Relaxed structures from a DFT study of O at the Σ11 (332)[1-10] symmetric tilt grain boundary in bcc Mo

They can include metastable forms and reference structures, such as a clean host or a free molecule. Learned potentials proposed many of the starting structures, and made any amorphous part.

A slab (Mo152O), relaxed in r2SCAN with the first 24 atoms held:
153
Lattice="8.9117 5.225 0 -8.9117 5.225 0 0 0 37.54" pbc="T T F"
Mo -0.002 0.821 16.909
Mo -4.458 6.046 16.909
Mo -0.002 6.046 16.909
Mo 4.454 6.046 16.909
Mo -2.23 2.281 17.808
Mo 2.226 2.281 17.808
Mo -2.23 7.506 17.808
Mo 2.226 7.506 17.808
Mo -4.458 3.699 18.123
Mo -0.002 3.699 18.123
Mo 4.454 3.699 18.123
Mo -0.002 8.924 18.123
Mo -0.002 1.111 19.419
Mo -4.458 6.336 19.419
Mo -0.002 6.336 19.419
Mo 4.454 6.336 19.419
Mo -6.686 4.928 19.713
Mo -2.23 4.928 19.713
Mo 2.226 4.928 19.713
Mo 6.682 4.928 19.713
Mo -4.458 3.476 20.641
Mo -0.002 3.476 20.641
Mo 4.454 3.476 20.641
Mo -0.002 8.701 20.641
O -5.197 5.98 5.861
Mo -4.34 4.228 6.477
Mo 0.004 4.204 6.481
Mo 4.468 4.278 6.477
Mo -0.043 9.422 6.477
Mo -6.785 5.509 7.01
Mo 6.705 5.568 7.046
Mo -2.128 5.537 7.077
Mo 2.205 5.549 7.052
Mo -4.484 7.07 7.493
Mo 0.01 1.812 7.625
Mo 4.475 7.037 7.61
Mo 0.027 7.05 7.63
Mo -2.209 3.151 8.199
Mo 2.243 3.175 8.203
Mo -2.243 8.378 8.175
Mo 2.255 8.392 8.162
Mo -4.444 4.631 8.903
Mo 0.008 4.616 8.928
Mo 4.46 4.628 8.908
Mo -0.016 9.844 8.928
Mo -6.685 6.023 9.557
Mo -2.223 6.027 9.57
Mo 2.233 6.019 9.577
Mo 6.69 6.016 9.577
Mo -4.445 7.466 10.229
Mo 0.007 2.243 10.262
Mo 0.007 7.478 10.256
Mo 4.46 7.474 10.258
Mo -2.234 3.663 10.931
Mo 2.235 3.657 10.924
Mo -2.233 8.882 10.93
Mo 2.232 8.89 10.918
Mo -4.454 5.094 11.627
Mo 0 5.09 11.63
Mo 4.456 5.085 11.627
Mo 0.001 10.313 11.632
Mo -6.683 6.516 12.284
Mo -2.229 6.521 12.284
Mo 2.228 6.52 12.288
Mo 6.682 6.521 12.29
Mo -4.458 2.724 12.953
Mo 0.001 2.724 12.955
Mo 4.451 2.723 12.951
Mo 0 7.949 12.955
Mo -6.684 4.142 13.639
Mo -2.23 4.143 13.639
Mo 2.228 4.141 13.64
Mo 6.681 4.14 13.641
Mo -0.002 0.337 14.277
Mo -4.458 5.564 14.273
Mo -0.002 5.564 14.278
Mo 4.454 5.562 14.275
Mo -2.23 1.768 14.979
Mo 2.226 1.767 14.98
Mo -2.23 6.994 14.978
Mo 2.227 6.994 14.979
Mo -4.459 3.175 15.619
Mo -0.003 3.176 15.62
Mo 4.452 3.175 15.62
Mo -0.002 8.401 15.62
Mo -6.686 4.623 16.31
Mo -2.23 4.623 16.311
Mo 2.225 4.623 16.31
Mo 6.681 4.623 16.312
Mo -2.231 2.046 21.228
Mo 2.225 2.046 21.228
Mo -2.231 7.271 21.228
Mo 2.225 7.271 21.228
Mo -0.003 0.599 21.921
Mo -4.459 5.823 21.921
Mo -0.003 5.824 21.921
Mo 4.453 5.824 21.92
Mo -6.686 4.416 22.561
Mo -2.231 4.416 22.561
Mo 2.225 4.416 22.561
Mo 6.681 4.416 22.561
Mo -4.459 2.986 23.265
Mo -0.003 2.986 23.265
Mo 4.453 2.986 23.265
Mo -0.003 8.211 23.265
Mo -2.23 1.565 23.899
Mo 2.225 1.565 23.898
Mo -2.23 6.79 23.899
Mo 2.225 6.789 23.898
Mo -0.003 0.145 24.584
Mo -4.459 5.37 24.584
Mo -0.003 5.37 24.584
Mo 4.453 5.37 24.584
Mo -6.687 3.941 25.254
Mo -2.231 3.941 25.254
Mo 2.225 3.941 25.254
Mo 6.681 3.941 25.254
Mo -0.002 2.509 25.911
Mo -4.458 7.734 25.911
Mo -0.002 7.734 25.911
Mo 4.454 7.734 25.911
Mo -6.687 6.304 26.613
Mo -2.231 6.304 26.613
Mo 2.225 6.304 26.613
Mo 6.68 6.304 26.613
Mo -4.457 4.894 27.289
Mo -0.001 4.894 27.289
Mo 4.455 4.894 27.289
Mo -0.001 10.119 27.289
Mo -2.23 3.435 27.971
Mo 2.226 3.436 27.971
Mo -2.23 8.66 27.971
Mo 2.226 8.66 27.971
Mo -0.002 2.047 28.631
Mo -4.457 7.272 28.631
Mo -0.002 7.272 28.631
Mo 4.454 7.272 28.631
Mo -6.685 5.805 29.361
Mo -2.229 5.805 29.361
Mo 2.227 5.805 29.361
Mo 6.683 5.805 29.361
Mo -4.459 4.458 29.921
Mo -0.003 4.458 29.921
Mo 4.453 4.458 29.921
Mo -0.003 9.682 29.921
Mo -2.231 2.965 30.494
Mo 2.224 2.966 30.494
Mo -2.232 8.191 30.494
Mo 2.224 8.19 30.494
Mo -0.003 1.624 31.055
Mo -4.459 6.849 31.055
Mo -0.003 6.849 31.055
Mo 4.452 6.849 31.055

A slab (Mo152O), relaxed in r2SCAN with the first 24 atoms held:
153
Lattice="8.9117 5.225 0 -8.9117 5.225 0 0 0 37.54" pbc="T T F"
Mo -0.002 0.821 16.909
Mo -4.458 6.046 16.909
Mo -0.002 6.046 16.909
Mo 4.454 6.046 16.909
Mo -2.23 2.281 17.808
Mo 2.226 2.281 17.808
Mo -2.23 7.506 17.808
Mo 2.226 7.506 17.808
Mo -4.458 3.699 18.123
Mo -0.002 3.699 18.123
Mo 4.454 3.699 18.123
Mo -0.002 8.924 18.123
Mo -0.002 1.111 19.419
Mo -4.458 6.336 19.419
Mo -0.002 6.336 19.419
Mo 4.454 6.336 19.419
Mo -6.686 4.928 19.713
Mo -2.23 4.928 19.713
Mo 2.226 4.928 19.713
Mo 6.682 4.928 19.713
Mo -4.458 3.476 20.641
Mo -0.002 3.476 20.641
Mo 4.454 3.476 20.641
Mo -0.002 8.701 20.641
Mo -4.458 4.199 6.486
Mo -0.002 4.199 6.486
Mo 4.454 4.199 6.486
Mo -0.002 9.424 6.486
Mo -6.687 5.541 7.046
Mo -2.231 5.541 7.046
Mo 2.225 5.541 7.046
Mo 6.681 5.541 7.046
Mo -0.002 1.807 7.62
Mo -4.458 7.032 7.62
Mo -0.002 7.032 7.62
Mo 4.454 7.032 7.62
Mo -2.228 3.155 8.18
Mo 2.228 3.155 8.18
Mo -2.228 8.38 8.18
Mo 2.228 8.38 8.18
Mo -4.457 4.622 8.909
Mo -0.001 4.622 8.909
Mo 4.455 4.622 8.909
Mo -0.001 9.847 8.909
Mo -6.685 6.01 9.569
Mo -2.229 6.01 9.569
Mo 2.227 6.01 9.569
Mo 6.682 6.01 9.569
Mo 0 2.244 10.251
Mo -4.456 7.469 10.251
Mo 0 7.469 10.251
Mo 4.456 7.469 10.251
Mo -2.231 3.654 10.927
Mo 2.225 3.654 10.927
Mo -2.231 8.879 10.927
Mo 2.225 8.879 10.927
Mo -4.457 5.084 11.63
Mo -0.001 5.084 11.63
Mo 4.455 5.084 11.63
Mo -0.001 10.309 11.63
Mo -6.686 6.516 12.287
Mo -2.23 6.516 12.287
Mo 2.225 6.516 12.287
Mo 6.681 6.516 12.287
Mo -4.459 2.72 12.956
Mo -0.003 2.72 12.956
Mo 4.453 2.72 12.956
Mo -0.003 7.945 12.956
Mo -6.686 4.139 13.64
Mo -2.23 4.139 13.64
Mo 2.226 4.139 13.64
Mo 6.682 4.139 13.64
Mo -0.003 0.335 14.276
Mo -4.459 5.56 14.276
Mo -0.003 5.56 14.276
Mo 4.453 5.56 14.276
Mo -2.23 1.766 14.979
Mo 2.225 1.766 14.979
Mo -2.23 6.991 14.979
Mo 2.226 6.99 14.979
Mo -4.459 3.173 15.62
Mo -0.003 3.173 15.62
Mo 4.453 3.173 15.62
Mo -0.003 8.399 15.62
Mo -6.687 4.621 16.31
Mo -2.231 4.621 16.31
Mo 2.225 4.621 16.311
Mo 6.681 4.621 16.31
Mo -2.231 2.045 21.228
Mo 2.224 2.044 21.228
Mo -2.231 7.271 21.228
Mo 2.225 7.27 21.224
Mo -0.005 0.597 21.92
Mo -4.458 5.822 21.92
Mo -0.005 5.823 21.921
Mo 4.454 5.823 21.922
Mo -6.686 4.415 22.56
Mo -2.23 4.414 22.559
Mo 2.226 4.417 22.559
Mo 6.681 4.414 22.56
Mo -4.459 2.984 23.264
Mo -0.003 2.986 23.265
Mo 4.452 2.986 23.265
Mo -0.003 8.21 23.264
Mo -2.231 1.564 23.901
Mo 2.225 1.564 23.899
Mo -2.229 6.789 23.901
Mo 2.225 6.788 23.895
Mo -0.007 0.143 24.582
Mo -4.453 5.368 24.583
Mo -0.009 5.367 24.584
Mo 4.459 5.368 24.585
Mo -6.685 3.94 25.249
Mo -2.227 3.937 25.257
Mo 2.226 3.941 25.251
Mo 6.676 3.936 25.257
Mo -0.012 2.502 25.916
Mo -4.447 7.727 25.915
Mo -0.004 7.734 25.914
Mo 4.459 7.733 25.913
Mo -6.686 6.3 26.591
Mo -2.236 6.304 26.628
Mo 2.224 6.313 26.603
Mo 6.691 6.303 26.627
Mo -4.438 4.889 27.28
Mo -0.008 4.894 27.293
Mo 4.463 4.893 27.295
Mo -0.019 10.114 27.278
Mo 2.228 3.462 27.903
Mo -2.225 3.422 28.001
Mo -2.234 8.648 28.001
Mo 2.228 8.655 27.962
Mo -4.494 7.272 28.649
Mo -0.012 7.267 28.635
Mo 4.467 7.266 28.632
Mo 0.037 2.05 28.65
Mo -6.687 5.797 29.233
Mo 2.226 5.833 29.341
Mo -2.261 5.819 29.39
Mo 6.72 5.818 29.39
Mo -0.008 4.444 29.907
Mo 4.461 4.447 29.905
Mo -4.461 4.462 29.922
Mo 0.002 9.686 29.923
Mo -2.206 2.924 30.525
Mo 2.226 3.103 30.493
Mo -2.256 8.15 30.525
Mo 2.228 8.219 30.492
Mo 0.005 6.845 31.044
Mo 4.446 6.843 31.043
Mo 0.32 1.537 31.122
Mo -4.779 6.76 31.119
O 2.223 1.842 32.058

A slab (Mo152O), relaxed in r2SCAN with the first 24 atoms held:
153
Lattice="8.9117 5.225 0 -8.9117 5.225 0 0 0 37.54" pbc="T T F"
Mo -0.002 0.821 16.909
Mo -4.458 6.046 16.909
Mo -0.002 6.046 16.909
Mo 4.454 6.046 16.909
Mo -2.23 2.281 17.808
Mo 2.226 2.281 17.808
Mo -2.23 7.506 17.808
Mo 2.226 7.506 17.808
Mo -4.458 3.699 18.123
Mo -0.002 3.699 18.123
Mo 4.454 3.699 18.123
Mo -0.002 8.924 18.123
Mo -0.002 1.111 19.419
Mo -4.458 6.336 19.419
Mo -0.002 6.336 19.419
Mo 4.454 6.336 19.419
Mo -6.686 4.928 19.713
Mo -2.23 4.928 19.713
Mo 2.226 4.928 19.713
Mo 6.682 4.928 19.713
Mo -4.458 3.476 20.641
Mo -0.002 3.476 20.641
Mo 4.454 3.476 20.641
Mo -0.002 8.701 20.641
O -0.744 0.75 5.861
Mo -4.454 4.201 6.481
Mo 4.411 4.195 6.477
Mo 0.01 4.276 6.477
Mo 0.113 9.45 6.478
Mo 6.581 5.506 7.01
Mo 2.247 5.566 7.046
Mo -6.586 5.535 7.077
Mo -2.252 5.547 7.052
Mo -0.031 1.843 7.493
Mo -4.431 7.048 7.629
Mo 0.018 7.035 7.61
Mo 4.464 7.034 7.625
Mo -2.214 3.173 8.203
Mo 2.21 3.151 8.175
Mo -2.203 8.39 8.162
Mo 2.245 8.374 8.2
Mo -4.449 4.614 8.928
Mo 0.002 4.626 8.908
Mo 4.438 4.617 8.928
Mo 0.01 9.855 8.904
Mo -6.681 6.026 9.57
Mo -2.225 6.017 9.577
Mo 2.233 6.014 9.577
Mo 6.681 6.021 9.557
Mo 0.009 2.239 10.229
Mo -4.451 7.476 10.256
Mo 0.002 7.473 10.258
Mo 4.461 7.466 10.261
Mo -2.223 3.656 10.924
Mo 2.221 3.655 10.93
Mo -2.225 8.888 10.918
Mo 2.221 8.886 10.931
Mo -4.457 5.088 11.63
Mo -0.001 5.083 11.626
Mo 4.455 5.086 11.632
Mo 0 10.317 11.627
Mo -6.686 6.519 12.285
Mo -2.229 6.518 12.288
Mo 2.225 6.519 12.29
Mo 6.683 6.515 12.284
Mo -4.456 2.723 12.955
Mo -0.006 2.721 12.951
Mo 4.455 2.722 12.955
Mo -0.004 7.947 12.953
Mo -6.687 4.142 13.639
Mo -2.229 4.14 13.64
Mo 2.224 4.139 13.641
Mo 6.683 4.141 13.639
Mo -0.002 0.338 14.273
Mo -4.459 5.563 14.278
Mo -0.002 5.561 14.275
Mo 4.453 5.561 14.277
Mo -2.23 1.766 14.979
Mo 2.225 1.768 14.978
Mo -2.23 6.993 14.979
Mo 2.225 6.993 14.979
Mo -4.459 3.175 15.62
Mo -0.004 3.175 15.62
Mo 4.453 3.176 15.619
Mo -0.004 8.399 15.619
Mo -6.686 4.623 16.311
Mo -2.231 4.623 16.31
Mo 2.224 4.623 16.312
Mo 6.681 4.623 16.31
Mo -2.231 2.045 21.228
Mo 2.225 2.046 21.228
Mo -2.231 7.27 21.228
Mo 2.225 7.271 21.228
Mo -0.003 0.598 21.921
Mo -4.459 5.823 21.921
Mo -0.003 5.823 21.92
Mo 4.453 5.823 21.921
Mo -6.686 4.416 22.561
Mo -2.23 4.416 22.561
Mo 2.225 4.416 22.561
Mo 6.681 4.416 22.561
Mo -4.459 2.986 23.265
Mo -0.003 2.986 23.265
Mo 4.453 2.985 23.265
Mo -0.003 8.21 23.265
Mo -2.23 1.564 23.898
Mo 2.225 1.564 23.898
Mo -2.23 6.789 23.898
Mo 2.226 6.789 23.898
Mo -0.003 0.144 24.584
Mo -4.459 5.369 24.584
Mo -0.003 5.369 24.584
Mo 4.453 5.369 24.584
Mo -6.687 3.94 25.254
Mo -2.231 3.94 25.254
Mo 2.225 3.94 25.254
Mo 6.681 3.94 25.254
Mo -0.002 2.508 25.911
Mo -4.458 7.733 25.911
Mo -0.002 7.733 25.911
Mo 4.454 7.733 25.911
Mo -6.687 6.304 26.613
Mo -2.231 6.303 26.613
Mo 2.225 6.303 26.613
Mo 6.681 6.303 26.613
Mo -4.457 4.893 27.289
Mo -0.001 4.893 27.289
Mo 4.455 4.893 27.289
Mo -0.001 10.118 27.289
Mo -2.23 3.435 27.971
Mo 2.226 3.434 27.971
Mo -2.23 8.659 27.971
Mo 2.226 8.659 27.971
Mo -0.002 2.046 28.631
Mo -4.457 7.271 28.631
Mo -0.001 7.271 28.631
Mo 4.454 7.271 28.631
Mo -6.685 5.804 29.36
Mo -2.229 5.804 29.36
Mo 2.227 5.804 29.36
Mo 6.683 5.804 29.36
Mo -4.458 4.457 29.921
Mo -0.003 4.457 29.92
Mo 4.453 4.457 29.92
Mo -0.003 9.682 29.921
Mo -2.231 2.965 30.494
Mo 2.224 2.965 30.494
Mo -2.231 8.19 30.494
Mo 2.224 8.19 30.494
Mo -0.003 1.623 31.054
Mo -4.459 6.848 31.054
Mo -0.003 6.848 31.054
Mo 4.453 6.848 31.054

A slab (Mo151O), relaxed in r2SCAN with the first 24 atoms held:
152
Lattice="8.9117 5.225 0 -8.9117 5.225 0 0 0 37.54" pbc="T T F"
Mo -0.002 0.821 16.909
Mo -4.458 6.046 16.909
Mo -0.002 6.046 16.909
Mo 4.454 6.046 16.909
Mo -2.23 2.281 17.808
Mo 2.226 2.281 17.808
Mo -2.23 7.506 17.808
Mo 2.226 7.506 17.808
Mo -4.458 3.699 18.123
Mo -0.002 3.699 18.123
Mo 4.454 3.699 18.123
Mo -0.002 8.924 18.123
Mo -0.002 1.111 19.419
Mo -4.458 6.336 19.419
Mo -0.002 6.336 19.419
Mo 4.454 6.336 19.419
Mo -6.686 4.928 19.713
Mo -2.23 4.928 19.713
Mo 2.226 4.928 19.713
Mo 6.682 4.928 19.713
Mo -4.458 3.476 20.641
Mo -0.002 3.476 20.641
Mo 4.454 3.476 20.641
Mo -0.002 8.701 20.641
Mo -4.458 4.199 6.486
Mo -0.002 4.199 6.486
Mo 4.454 4.199 6.486
Mo -0.002 9.424 6.486
Mo -6.687 5.541 7.046
Mo -2.231 5.541 7.046
Mo 2.225 5.541 7.046
Mo 6.681 5.541 7.046
Mo -0.002 1.807 7.619
Mo -4.458 7.032 7.619
Mo -0.002 7.032 7.619
Mo 4.454 7.032 7.619
Mo -2.228 3.155 8.18
Mo 2.228 3.155 8.18
Mo -2.228 8.38 8.18
Mo 2.228 8.38 8.18
Mo -4.457 4.622 8.909
Mo -0.001 4.622 8.909
Mo 4.455 4.622 8.909
Mo -0.001 9.847 8.909
Mo -6.685 6.01 9.569
Mo -2.229 6.01 9.569
Mo 2.227 6.01 9.569
Mo 6.683 6.01 9.569
Mo 0 2.244 10.251
Mo -4.456 7.469 10.251
Mo 0 7.469 10.251
Mo 4.456 7.469 10.251
Mo -2.23 3.654 10.927
Mo 2.225 3.654 10.927
Mo -2.23 8.879 10.927
Mo 2.225 8.879 10.927
Mo -4.457 5.084 11.63
Mo -0.001 5.084 11.63
Mo 4.455 5.084 11.63
Mo -0.001 10.309 11.63
Mo -6.686 6.516 12.287
Mo -2.23 6.516 12.287
Mo 2.225 6.516 12.287
Mo 6.681 6.516 12.287
Mo -4.459 2.72 12.955
Mo -0.003 2.72 12.956
Mo 4.453 2.72 12.955
Mo -0.003 7.945 12.955
Mo -6.686 4.139 13.64
Mo -2.23 4.139 13.64
Mo 2.226 4.139 13.64
Mo 6.682 4.139 13.64
Mo -0.003 0.336 14.276
Mo -4.459 5.561 14.276
Mo -0.003 5.561 14.276
Mo 4.453 5.561 14.276
Mo -2.23 1.766 14.979
Mo 2.226 1.766 14.979
Mo -2.23 6.991 14.979
Mo 2.226 6.991 14.979
Mo -4.459 3.174 15.62
Mo -0.003 3.174 15.62
Mo 4.453 3.174 15.62
Mo -0.003 8.399 15.62
Mo -6.687 4.621 16.31
Mo -2.231 4.621 16.31
Mo 2.225 4.622 16.31
Mo 6.681 4.621 16.31
Mo -2.23 2.044 21.228
Mo 2.224 2.045 21.227
Mo -2.23 7.27 21.226
Mo 2.225 7.27 21.229
Mo -0.001 0.599 21.922
Mo -4.459 5.823 21.92
Mo -0.005 5.824 21.922
Mo 4.452 5.824 21.922
Mo -6.688 4.417 22.559
Mo -2.229 4.418 22.56
Mo 2.226 4.413 22.561
Mo 6.682 4.414 22.562
Mo -4.458 2.986 23.264
Mo -0.002 2.983 23.263
Mo 4.454 2.987 23.258
Mo -0.006 8.209 23.263
Mo -2.23 1.564 23.895
Mo 2.236 1.565 23.906
Mo -2.24 6.789 23.906
Mo 2.226 6.789 23.896
Mo -0.001 0.142 24.587
Mo -4.459 5.369 24.586
Mo -0.004 5.367 24.587
Mo 4.453 5.359 24.583
Mo -6.688 3.934 25.25
Mo -2.227 3.935 25.249
Mo 2.23 3.94 25.25
Mo 6.677 3.94 25.253
Mo 0.006 2.501 25.908
Mo -0.01 7.728 25.907
Mo 4.456 7.733 25.911
Mo -4.457 7.732 25.958
Mo -6.674 6.309 26.613
Mo -2.242 6.308 26.613
Mo 2.228 6.301 26.611
Mo 6.68 6.301 26.61
Mo -4.456 4.891 27.276
Mo 0.012 4.881 27.285
Mo 4.454 4.879 27.316
Mo -0.011 10.105 27.29
Mo -2.2 3.432 27.957
Mo 2.228 3.428 27.982
Mo -2.232 8.654 27.983
Mo 2.198 8.656 27.954
Mo 0.013 2.028 28.626
Mo -0.016 7.251 28.626
Mo 4.457 7.328 28.618
Mo -4.458 7.208 28.739
Mo -6.68 5.775 29.289
Mo -2.234 5.773 29.289
Mo 2.206 5.81 29.343
Mo 6.704 5.811 29.342
Mo -4.46 4.417 29.844
Mo 0.035 4.441 29.936
Mo 4.454 4.66 29.936
Mo -0.039 9.667 29.935
Mo 2.298 2.885 30.439
Mo -2.306 8.108 30.436
Mo -2.184 2.958 30.471
Mo 2.181 8.181 30.468
O 4.452 2.83 30.783
Mo 0.022 1.626 31.053
Mo -0.028 6.85 31.052
Mo 4.455 6.913 31.072

A slab (Mo152O), relaxed in r2SCAN with the first 24 atoms held:
153
Lattice="8.9117 5.225 0 -8.9117 5.225 0 0 0 37.54" pbc="T T F"
Mo -0.002 0.821 16.909
Mo -4.458 6.046 16.909
Mo -0.002 6.046 16.909
Mo 4.454 6.046 16.909
Mo -2.23 2.281 17.808
Mo 2.226 2.281 17.808
Mo -2.23 7.506 17.808
Mo 2.226 7.506 17.808
Mo -4.458 3.699 18.123
Mo -0.002 3.699 18.123
Mo 4.454 3.699 18.123
Mo -0.002 8.924 18.123
Mo -0.002 1.111 19.419
Mo -4.458 6.336 19.419
Mo -0.002 6.336 19.419
Mo 4.454 6.336 19.419
Mo -6.686 4.928 19.713
Mo -2.23 4.928 19.713
Mo 2.226 4.928 19.713
Mo 6.682 4.928 19.713
Mo -4.458 3.476 20.641
Mo -0.002 3.476 20.641
Mo 4.454 3.476 20.641
Mo -0.002 8.701 20.641
O -4.452 7.731 5.62
Mo 4.455 4.228 6.412
Mo -4.459 4.119 6.482
Mo -0.006 4.197 6.493
Mo 0.004 9.421 6.492
Mo -6.704 5.502 7.048
Mo -2.209 5.502 7.048
Mo 2.237 5.556 7.05
Mo 6.673 5.558 7.051
Mo -4.456 7.005 7.46
Mo 0.01 1.819 7.63
Mo -0.012 7.044 7.629
Mo 4.454 7.043 7.625
Mo -2.219 3.155 8.192
Mo 2.25 3.163 8.214
Mo -2.248 8.387 8.213
Mo 2.219 8.379 8.193
Mo -4.457 4.603 8.911
Mo -0.002 4.622 8.916
Mo 4.456 4.608 8.931
Mo 0.002 9.847 8.915
Mo -6.664 6.011 9.561
Mo -2.249 6.011 9.56
Mo 2.232 6.009 9.572
Mo 6.678 6.01 9.572
Mo 0.004 2.24 10.252
Mo -4.456 7.455 10.255
Mo -0.004 7.465 10.253
Mo 4.456 7.464 10.266
Mo 2.227 3.649 10.924
Mo -2.231 3.653 10.929
Mo -2.23 8.873 10.923
Mo 2.226 8.877 10.929
Mo -4.456 5.085 11.626
Mo -0.004 5.084 11.63
Mo 4.455 5.083 11.624
Mo 0.003 10.308 11.63
Mo -6.686 6.512 12.285
Mo -2.23 6.512 12.285
Mo 2.223 6.513 12.29
Mo 6.685 6.512 12.29
Mo 4.454 2.721 12.946
Mo -4.458 2.718 12.957
Mo -0.002 2.719 12.957
Mo -0.004 7.944 12.957
Mo -6.685 4.138 13.642
Mo -2.23 4.138 13.641
Mo 2.228 4.137 13.639
Mo 6.68 4.137 13.638
Mo -0.002 0.335 14.277
Mo -4.459 5.562 14.275
Mo -0.004 5.56 14.277
Mo 4.453 5.56 14.278
Mo -2.23 1.766 14.98
Mo 2.227 1.766 14.979
Mo -2.232 6.992 14.979
Mo 2.225 6.991 14.98
Mo -4.458 3.175 15.62
Mo -0.003 3.173 15.62
Mo 4.453 3.173 15.622
Mo -0.003 8.398 15.62
Mo -6.687 4.621 16.311
Mo -2.23 4.622 16.311
Mo 2.225 4.622 16.311
Mo 6.682 4.622 16.312
Mo -2.231 2.046 21.228
Mo 2.225 2.046 21.228
Mo -2.231 7.271 21.228
Mo 2.225 7.271 21.228
Mo -0.003 0.599 21.921
Mo -4.459 5.823 21.921
Mo -0.003 5.823 21.921
Mo 4.453 5.823 21.92
Mo -6.686 4.416 22.561
Mo -2.23 4.416 22.561
Mo 2.225 4.416 22.561
Mo 6.681 4.416 22.561
Mo -4.459 2.986 23.265
Mo -0.003 2.986 23.266
Mo 4.453 2.986 23.265
Mo -0.003 8.211 23.266
Mo -2.23 1.564 23.899
Mo 2.226 1.564 23.898
Mo -2.23 6.789 23.898
Mo 2.226 6.789 23.898
Mo -0.003 0.144 24.584
Mo -4.459 5.369 24.584
Mo -0.003 5.369 24.584
Mo 4.453 5.369 24.584
Mo -6.686 3.94 25.254
Mo -2.231 3.94 25.254
Mo 2.225 3.94 25.254
Mo 6.681 3.94 25.254
Mo -0.001 2.508 25.911
Mo -4.457 7.733 25.911
Mo -0.002 7.733 25.911
Mo 4.454 7.733 25.911
Mo -6.687 6.303 26.613
Mo -2.231 6.303 26.613
Mo 2.225 6.303 26.613
Mo 6.681 6.303 26.613
Mo -4.457 4.893 27.289
Mo -0.001 4.893 27.289
Mo 4.455 4.893 27.289
Mo -0.001 10.118 27.289
Mo -2.23 3.435 27.971
Mo 2.226 3.434 27.971
Mo -2.23 8.659 27.971
Mo 2.226 8.659 27.971
Mo -0.001 2.046 28.631
Mo -4.457 7.271 28.631
Mo -0.001 7.271 28.631
Mo 4.455 7.271 28.631
Mo -6.684 5.804 29.36
Mo -2.228 5.804 29.36
Mo 2.228 5.804 29.36
Mo 6.683 5.804 29.36
Mo -4.458 4.457 29.921
Mo -0.002 4.457 29.921
Mo 4.454 4.457 29.921
Mo -0.002 9.682 29.921
Mo -2.231 2.965 30.494
Mo 2.225 2.965 30.494
Mo -2.231 8.19 30.494
Mo 2.225 8.19 30.494
Mo -0.003 1.623 31.054
Mo -4.459 6.848 31.054
Mo -0.003 6.848 31.054
Mo 4.453 6.848 31.054
